Relaxed surfaces of FeSbTe (P21/c)

Miller indices refer to the conventional cell with roughly a = 6.5 Å, b = 6.4 Å, c = 6.6 Å, beta = 115.5°. A slab's termination, or an adsorbate's site, needn't be the most stable one. Unless it was free, the lattice is the bulk crystal's, which may come from another functional.

A (100) slab (8 Fe, 8 Sb and 8 Te atoms), relaxed in r2SCAN:
24
Lattice="6.3713 0 0 0 6.5542 0 0 0 24.3142" pbc="T T F"
Te 0.881 3.106 7.176
Te 2.305 6.383 7.176
Fe 0.087 0.82 7.959
Fe 3.099 4.097 7.959
Sb 4.145 1.838 8.259
Sb 5.412 5.115 8.259
Sb 0.98 1.465 10.121
Sb 2.206 4.742 10.121
Fe 3.213 2.493 10.558
Fe 6.344 5.77 10.558
Te 4.034 0.135 11.275
Te 5.523 3.413 11.275
Te 2.337 2.591 13.039
Te 0.848 5.869 13.039
Fe 3.158 0.234 13.756
Fe 0.027 3.511 13.756
Sb 5.392 1.262 14.194
Sb 4.165 4.539 14.194
Sb 2.227 0.889 16.055
Sb 0.959 4.166 16.055
Fe 6.284 1.907 16.355
Fe 3.273 5.184 16.355
Te 4.066 2.898 17.138
Te 5.491 6.175 17.138

A (001) slab (8 Fe, 8 Sb and 8 Te atoms), relaxed in r2SCAN with the first 12 atoms held:
24
Lattice="6.3713 0 0 0 6.491 0 0 0 24.6616" pbc="T T F"
Te 4.04 1.933 10.114
Sb 5.413 5.09 10.316
Fe 6.369 0.903 10.638
Fe 3.183 4.211 11.049
Sb 2.227 0.024 11.372
Te 0.854 3.182 11.574
Te 5.517 0.556 13.088
Sb 4.144 3.713 13.29
Fe 3.188 6.017 13.612
Fe 0.002 2.835 14.023
Sb 0.959 5.139 14.346
Te 2.331 1.805 14.548
Te 5.484 3.355 7.211
Sb 4.18 0.1 7.409
Fe 3.25 2.315 7.846
Fe 6.289 5.558 8.122
Sb 0.951 1.363 8.29
Te 2.294 4.614 8.432
Te 4.077 5.615 16.229
Sb 5.421 2.374 16.372
Fe 0.082 4.671 16.539
Fe 3.121 1.422 16.816
Sb 2.191 3.638 17.253
Te 0.887 0.382 17.451
